Relaxed point defects in ZnGaPS (R3m)

Each is one defect in a periodic cell, named by the atoms that it adds and removes. Nearby atoms may have rearranged, and its site needn't be the most stable one. Unless it was free, the lattice is the bulk crystal's, which may come from another functional.

V in place of one Ga atom (Ga11P12S12VZn12, charge -2, atomic moments summing to 2.9 μB), relaxed in r2SCAN:
48
Lattice="-7.6687 2.2138 -6.2785 -1.9172 -7.7482 -6.2785 -9.5859 1.1069 6.2785" pbc="T T T"
P -9.609 -5.549 -10.157
Ga -9.583 -3.311 -9.471
S -13.438 -3.323 -7.166
S -5.727 -3.311 -7.157
S -3.83 -6.648 -7.111
S -9.584 -3.324 -7.127
S -7.671 0.007 -7.109
Zn -15.323 -4.45 -6.264
Zn -7.641 -4.423 -6.296
Zn -9.591 -1.114 -6.28
Zn -11.535 -4.409 -6.249
Zn -7.712 2.19 -6.205
P -7.714 -4.457 -3.994
P -3.823 -4.423 -3.952
P -13.417 -1.11 -3.967
P -5.735 -1.103 -3.954
P -11.425 -4.454 -3.938
P -15.309 -4.446 -3.917
P -17.252 -1.087 -3.91
P -9.594 -1.117 -3.942
P -11.516 2.203 -3.943
Ga -5.792 -5.51 -3.262
Ga -7.659 -2.266 -3.263
Ga -13.357 -5.502 -3.212
Ga -11.52 -2.27 -3.244
Ga -15.321 -2.213 -3.238
Ga -3.812 -2.206 -3.211
Ga -13.476 1.112 -3.244
Ga -9.615 1.088 -3.175
Ga -5.738 1.102 -3.199
V -9.558 -5.526 -2.906
S -11.493 -2.209 -0.855
S -7.683 -2.224 -0.889
S -3.845 -2.227 -0.856
S -13.407 1.101 -0.856
S -5.744 1.097 -0.855
S -9.592 1.104 -0.836
S -9.605 -5.547 -0.549
Zn -13.402 -3.316 -0.013
Zn -9.593 -3.3 0.024
Zn -5.792 -3.34 -0.015
Zn -15.323 0.008 -0.014
Zn -11.506 -0.006 0.005
Zn -7.667 -0.034 0.027
Zn -3.838 -0.011 -0.003
P -11.481 0.001 2.348
P -7.65 0.072 2.338
Ga -9.516 -1.084 3.069

V in place of one Ga atom (Ga11P12S12VZn12, charge -4, atomic moments summing to 2.8 μB), relaxed in r2SCAN:
48
Lattice="-7.6687 2.2138 -6.2785 -1.9172 -7.7482 -6.2785 -9.5859 1.1069 6.2785" pbc="T T T"
P -9.613 -5.555 -10.165
Ga -9.567 -3.314 -9.476
S -13.454 -3.33 -7.171
S -3.828 -6.649 -7.103
S -9.606 -3.337 -7.128
S -5.739 -3.32 -7.126
S -7.667 -0.002 -7.104
Zn -13.465 -1.138 -6.277
Zn -9.592 -1.124 -6.281
Zn -15.333 -4.427 -6.237
Zn -11.567 -4.415 -6.245
Zn -7.667 -4.429 -6.233
Zn -7.668 2.207 -6.231
P -15.328 -4.453 -3.891
P -7.811 -4.502 -3.929
P -11.418 -4.423 -3.95
P -3.789 -4.39 -3.945
P -17.268 -1.094 -3.891
P -13.411 -1.106 -3.95
P -9.586 -1.113 -3.948
P -5.692 -1.095 -3.94
P -11.51 2.218 -3.943
Ga -5.806 -5.465 -3.307
Ga -11.49 -2.253 -3.272
Ga -7.64 -2.287 -3.311
Ga -13.443 1.133 -3.265
Ga -13.327 -5.48 -3.229
Ga -15.332 -2.213 -3.242
Ga -3.755 -2.173 -3.224
Ga -9.618 1.092 -3.195
Ga -5.732 1.116 -3.192
V -9.651 -5.589 -2.947
S -11.488 -2.211 -0.868
S -7.688 -2.246 -0.898
S -3.842 -2.225 -0.856
S -13.409 1.113 -0.863
S -9.614 1.085 -0.84
S -5.767 1.087 -0.845
S -9.585 -5.533 -0.591
Zn -13.392 -3.312 0.003
Zn -9.584 -3.313 0.041
Zn -7.683 -0.072 0.028
Zn -15.312 0.009 0.006
Zn -11.536 -0.022 0.024
Zn -3.843 -0.006 0.002
P -7.622 0.046 2.323
P -11.458 0.017 2.357
Ga -9.491 -1.062 3.051

V in place of one Ga atom (Ga11P12S12VZn12, charge -3, atomic moments summing to 3.2 μB), loosely relaxed in r2SCAN:
48
Lattice="-7.6687 2.2138 -6.2785 -1.9172 -7.7482 -6.2785 -9.5859 1.1069 6.2785" pbc="T T T"
Zn -9.569 -5.537 -12.518
P -9.618 -5.558 -10.175
Ga -9.582 -3.325 -9.476
S -13.445 -3.329 -7.162
S -3.823 -6.654 -7.1
S -9.6 -3.33 -7.128
S -5.727 -3.31 -7.145
S -7.669 0.001 -7.099
Zn -11.552 -4.417 -6.251
Zn -7.652 -4.414 -6.255
Zn -9.591 -1.12 -6.278
Zn -15.335 -4.429 -6.235
P -11.462 -4.44 -3.954
P -3.805 -4.411 -3.964
P -13.423 -1.113 -3.967
P -5.716 -1.097 -3.958
P -15.322 -4.454 -3.892
P -7.714 -4.455 -3.95
P -17.265 -1.09 -3.891
P -9.587 -1.116 -3.942
P -11.511 2.215 -3.94
Ga -5.781 -5.489 -3.259
Ga -11.514 -2.267 -3.261
Ga -7.644 -2.263 -3.26
Ga -13.467 1.116 -3.26
Ga -13.345 -5.5 -3.202
Ga -15.329 -2.215 -3.237
Ga -3.793 -2.197 -3.226
Ga -9.613 1.091 -3.175
Ga -5.748 1.107 -3.193
V -9.614 -5.556 -2.973
S -11.486 -2.212 -0.865
S -7.686 -2.235 -0.885
S -3.843 -2.222 -0.86
S -13.407 1.117 -0.863
S -9.605 1.089 -0.832
S -5.76 1.098 -0.845
S -9.574 -5.528 -0.606
Zn -13.394 -3.316 -0.019
Zn -9.585 -3.317 0.043
Zn -5.794 -3.346 -0.013
Zn -7.674 -0.056 0.028
Zn -15.312 0.013 -0.013
Zn -11.529 -0.016 0.019
Zn -3.842 -0.002 0.003
P -7.652 0.034 2.323
P -11.471 0.007 2.358
Ga -9.506 -1.07 3.08

V in place of one Ga atom (Ga11P12S12VZn12, charge -1, atomic moments summing to 2.4 μB), loosely relaxed in r2SCAN:
48
Lattice="-7.6687 2.2138 -6.2785 -1.9172 -7.7482 -6.2785 -9.5859 1.1069 6.2785" pbc="T T T"
Zn -9.575 -5.528 -12.53
P -9.592 -5.544 -10.197
Ga -9.59 -3.327 -9.461
S -3.829 -6.648 -7.112
S -13.424 -3.324 -7.133
S -9.582 -3.321 -7.117
S -5.747 -3.322 -7.124
S -7.67 0.008 -7.105
Zn -15.346 -4.422 -6.266
Zn -11.516 -4.42 -6.255
Zn -7.661 -4.425 -6.255
Zn -9.59 -1.108 -6.269
P -13.424 -1.114 -3.953
P -15.33 -4.431 -3.925
P -11.488 -4.397 -3.927
P -7.697 -4.433 -3.929
P -3.822 -4.425 -3.944
P -17.261 -1.108 -3.905
P -9.586 -1.112 -3.931
P -5.733 -1.094 -3.949
P -11.496 2.216 -3.938
Ga -13.392 -5.509 -3.2
Ga -5.766 -5.51 -3.224
Ga -15.33 -2.212 -3.202
Ga -11.522 -2.213 -3.204
Ga -7.651 -2.232 -3.227
Ga -3.823 -2.209 -3.202
Ga -13.405 1.081 -3.212
Ga -9.593 1.098 -3.188
Ga -5.745 1.107 -3.189
V -9.607 -5.629 -3.11
S -7.674 -2.227 -0.868
S -11.498 -2.205 -0.836
S -3.834 -2.219 -0.849
S -13.411 1.112 -0.845
S -9.586 1.11 -0.842
S -5.744 1.108 -0.845
S -9.583 -5.493 -0.743
Zn -13.413 -3.324 -0.004
Zn -9.588 -3.296 0.038
Zn -5.772 -3.33 -0.009
Zn -15.33 0.002 -0.007
Zn -11.504 0.003 0.009
Zn -7.668 -0.027 -0.023
Zn -3.835 -0.007 0.002
P -7.638 -0.107 2.294
P -11.494 0.007 2.351
Ga -9.57 -1.113 3.089

V in place of one Ga atom (Ga11P12S12VZn12, charge +1, atomic moments summing to 0.9 μB), loosely relaxed in r2SCAN:
48
Lattice="-7.6687 2.2138 -6.2785 -1.9172 -7.7482 -6.2785 -9.5859 1.1069 6.2785" pbc="T T T"
P -9.574 -5.529 -10.215
Ga -9.586 -3.317 -9.469
S -3.835 -6.642 -7.122
S -13.406 -3.327 -7.106
S -9.571 -3.315 -7.12
S -5.769 -3.33 -7.101
S -7.67 0.002 -7.117
Zn -11.477 -4.442 -6.326
Zn -7.681 -4.439 -6.288
Zn -3.847 -4.434 -6.277
Zn -13.418 -1.111 -6.279
Zn -9.593 -1.106 -6.281
Zn -5.762 -1.115 -6.277
Zn -7.717 2.188 -6.266
Zn -15.281 -4.466 -6.249
P -11.46 -4.504 -3.962
P -15.324 -4.432 -3.92
P -7.665 -4.432 -3.889
P -3.831 -4.429 -3.941
P -17.249 -1.097 -3.927
P -13.439 -1.121 -3.943
P -9.588 -1.109 -3.943
P -5.748 -1.11 -3.941
P -11.499 2.205 -3.946
Ga -13.421 -5.57 -3.184
Ga -5.718 -5.561 -3.18
Ga -15.349 -2.22 -3.178
Ga -11.501 -2.208 -3.19
Ga -7.671 -2.18 -3.179
Ga -3.843 -2.223 -3.187
Ga -13.407 1.1 -3.189
Ga -9.581 1.104 -3.203
Ga -5.748 1.099 -3.192
V -9.552 -5.519 -3.067
S -9.587 1.099 -0.854
S -9.557 -5.525 -0.804
S -11.506 -2.231 -0.847
S -7.66 -2.2 -0.828
S -3.834 -2.22 -0.845
S -13.427 1.101 -0.846
S -5.733 1.111 -0.842
Zn -9.581 -3.263 0.022
Zn -11.508 -0.013 -0.02
Zn -7.658 0.024 -0.041
Zn -3.833 -0.014 -0.007
P -11.519 -0.015 2.321
P -7.712 0.069 2.321
Ga -9.615 -1.099 3.1
